Relaxed point defects in Sc2CuSi2 (P4/mbm)

Each is one defect in a periodic cell, named by the atoms that it adds and removes. Nearby atoms may have rearranged, and its site needn't be the most stable one. Unless it was free, the lattice is the bulk crystal's, which may come from another functional.

One Sc vacancy (Cu12Sc23Si24), relaxed in r2SCAN:
59
Lattice="6.3453 -6.3453 4.1095 -6.3453 -6.3453 -4.1095 -6.3453 0 -16.4379" pbc="T T T"
Sc -10.601 -5.246 -18.492
Si -7.169 -8.664 -16.431
Si -10.356 -7.187 -16.438
Si -8.667 -5.499 -16.438
Si -7.187 -2.337 -16.446
Sc -8.417 -7.43 -14.389
Sc -4.292 -5.295 -14.374
Sc -7.45 -4.23 -14.373
Sc -5.254 -2.085 -14.384
Si -4.086 -7.253 -12.382
Cu -3.173 -3.187 -12.354
Si -5.47 -10.318 -12.349
Si -7.153 -8.643 -12.346
Si -8.671 -5.505 -12.326
Si -2.349 -5.518 -12.318
Si -5.515 -4.011 -12.327
Cu -3.153 -9.521 -12.226
Cu -6.352 -6.323 -12.224
Sc -4.255 -11.59 -10.277
Sc -2.092 -7.434 -10.283
Sc -4.269 -5.268 -10.282
Sc -1.009 -4.184 -10.279
Sc -5.265 -2.083 -10.274
Sc -5.258 -8.427 -10.227
Cu -3.171 -9.508 -8.227
Si -0.842 -8.662 -8.216
Si -4.004 -7.163 -8.216
Cu -6.369 -6.35 -8.234
Cu 0.012 -6.333 -8.209
Si -2.311 -5.485 -8.241
Si -5.51 -4.021 -8.229
Cu -3.161 -3.169 -8.193
Sc -1.111 -10.606 -6.151
Sc -5.251 -8.427 -6.166
Sc -2.082 -7.42 -6.161
Sc -4.25 -5.237 -6.169
Sc -1.059 -4.253 -6.181
Sc -2.1 -1.107 -6.156
Cu -3.161 -3.187 -4.203
Cu -3.185 -9.537 -4.109
Si -0.856 -8.687 -4.113
Si -4.016 -7.181 -4.111
Si 2.341 -7.187 -4.121
Cu 0.004 -6.351 -4.098
Si -2.325 -5.497 -4.115
Si 0.849 -4.016 -4.102
Si -0.849 -2.345 -4.094
Sc -1.095 -10.615 -2.054
Sc 1.08 -8.434 -2.1
Sc -2.077 -7.432 -2.057
Sc -1.06 -4.279 -2.057
Sc 2.074 -5.287 -2.05
Cu -0.008 -6.336 -0.099
Si 0.857 -10.344 0.008
Si 3.973 -5.542 0.014
Si 0.836 -4.024 0.009
Si 2.247 -7.275 0.067
Sc 4.22 -7.46 2.061
Cu 6.327 -6.344 4.087

One Cu vacancy (Cu11Sc24Si24), relaxed in r2SCAN:
59
Lattice="6.3453 -6.3453 4.1095 -6.3453 -6.3453 -4.1095 -6.3453 0 -16.4379" pbc="T T T"
Sc -10.587 -5.24 -18.523
Si -10.371 -7.186 -16.45
Si -7.171 -8.654 -16.436
Si -8.682 -5.511 -16.444
Si -7.208 -2.384 -16.438
Sc -5.263 -8.421 -14.382
Sc -8.439 -7.433 -14.387
Sc -4.271 -5.26 -14.388
Sc -7.439 -4.269 -14.382
Sc -5.242 -2.104 -14.414
Si -5.51 -10.367 -12.341
Cu -3.198 -9.537 -12.332
Si -7.191 -8.682 -12.335
Si -4.046 -7.169 -12.327
Cu -6.367 -6.349 -12.323
Si -8.679 -5.505 -12.328
Si -2.389 -5.485 -12.326
Si -5.514 -4.014 -12.336
Cu -3.197 -3.153 -12.332
Sc -4.263 -11.604 -10.277
Sc -5.268 -8.428 -10.269
Sc -2.11 -7.451 -10.3
Sc -4.277 -5.26 -10.265
Sc -1.11 -4.241 -10.3
Sc -5.262 -2.083 -10.276
Cu -0.002 -6.348 -8.266
Cu -3.173 -9.514 -8.219
Si -0.845 -8.676 -8.234
Si -4.019 -7.182 -8.21
Cu -6.343 -6.342 -8.172
Si -2.327 -5.508 -8.228
Si -5.501 -4.014 -8.204
Cu -3.173 -3.176 -8.219
Sc -1.083 -10.607 -6.161
Sc -2.068 -7.431 -6.173
Sc -1.078 -4.263 -6.169
Sc -2.082 -1.087 -6.161
Sc -5.235 -8.45 -6.138
Sc -4.235 -5.239 -6.138
Cu -3.149 -9.538 -4.106
Si -0.831 -8.677 -4.102
Si -3.957 -7.206 -4.112
Si 2.333 -7.185 -4.11
Cu 0.022 -6.342 -4.115
Si -2.299 -5.521 -4.111
Si 0.846 -4.009 -4.103
Cu -3.147 -3.153 -4.106
Si -0.835 -2.323 -4.097
Sc 1.093 -8.421 -2.056
Sc -2.074 -7.431 -2.05
Sc 2.093 -5.258 -2.05
Sc -1.083 -4.27 -2.056
Sc -1.103 -10.587 -2.024
Si 0.863 -10.307 0
Si 2.336 -7.18 0.006
Cu 0 -6.345 0
Si 4.025 -5.505 0.012
Si 0.826 -4.037 -0.001
Sc 4.242 -7.451 2.085

One Si vacancy (Cu12Sc24Si23), relaxed in r2SCAN:
59
Lattice="6.3453 -6.3453 4.1095 -6.3453 -6.3453 -4.1095 -6.3453 0 -16.4379" pbc="T T T"
Sc -10.614 -5.267 -18.507
Si -7.131 -8.622 -16.432
Si -10.389 -7.179 -16.429
Cu -6.504 -6.284 -16.431
Si -8.753 -5.475 -16.436
Si -7.181 -2.342 -16.439
Sc -5.237 -8.411 -14.436
Sc -8.438 -7.43 -14.376
Sc -4.24 -5.211 -14.358
Sc -7.44 -4.262 -14.393
Sc -5.267 -2.082 -14.373
Si -4.004 -7.174 -12.368
Si -5.493 -10.343 -12.342
Cu -3.169 -9.501 -12.345
Si -7.161 -8.667 -12.343
Cu -6.343 -6.331 -12.334
Si -8.677 -5.495 -12.33
Si -2.311 -5.491 -12.326
Si -5.511 -4.002 -12.324
Cu -3.15 -3.152 -12.331
Sc -4.277 -11.601 -10.257
Sc -5.247 -8.421 -10.291
Sc -2.082 -7.43 -10.284
Sc -4.259 -5.251 -10.284
Sc -1.072 -4.249 -10.263
Sc -5.263 -2.085 -10.258
Cu -3.192 -9.51 -8.212
Si -0.856 -8.688 -8.218
Si -4.025 -7.171 -8.226
Cu -6.373 -6.344 -8.215
Cu -0.012 -6.343 -8.23
Si -2.333 -5.507 -8.225
Si -5.494 -4.011 -8.207
Cu -3.159 -3.173 -8.207
Sc -5.257 -8.43 -6.173
Sc -2.089 -7.449 -6.172
Sc -4.254 -5.264 -6.16
Sc -1.087 -4.262 -6.173
Sc -2.047 -1.07 -6.191
Sc -1.095 -10.614 -6.136
Cu -3.171 -9.555 -4.105
Si -0.837 -8.678 -4.093
Si -3.998 -7.226 -4.108
Si 2.332 -7.191 -4.07
Cu -6.317 -6.338 -4.119
Cu 0.014 -6.347 -4.088
Si -2.297 -5.581 -4.11
Si 0.822 -4.009 -4.11
Cu -3.106 -3.329 -4.112
Si -0.889 -2.34 -4.113
Sc -1.078 -10.607 -2.078
Sc 2.098 -5.219 -2.075
Sc -1.098 -4.268 -2.052
Sc 1.099 -8.426 -2.006
Sc -2.091 -7.447 -2.032
Si 0.901 -10.306 -0.003
Si 3.936 -5.576 0.003
Si 0.829 -4.065 0
Sc 4.308 -7.414 2.072
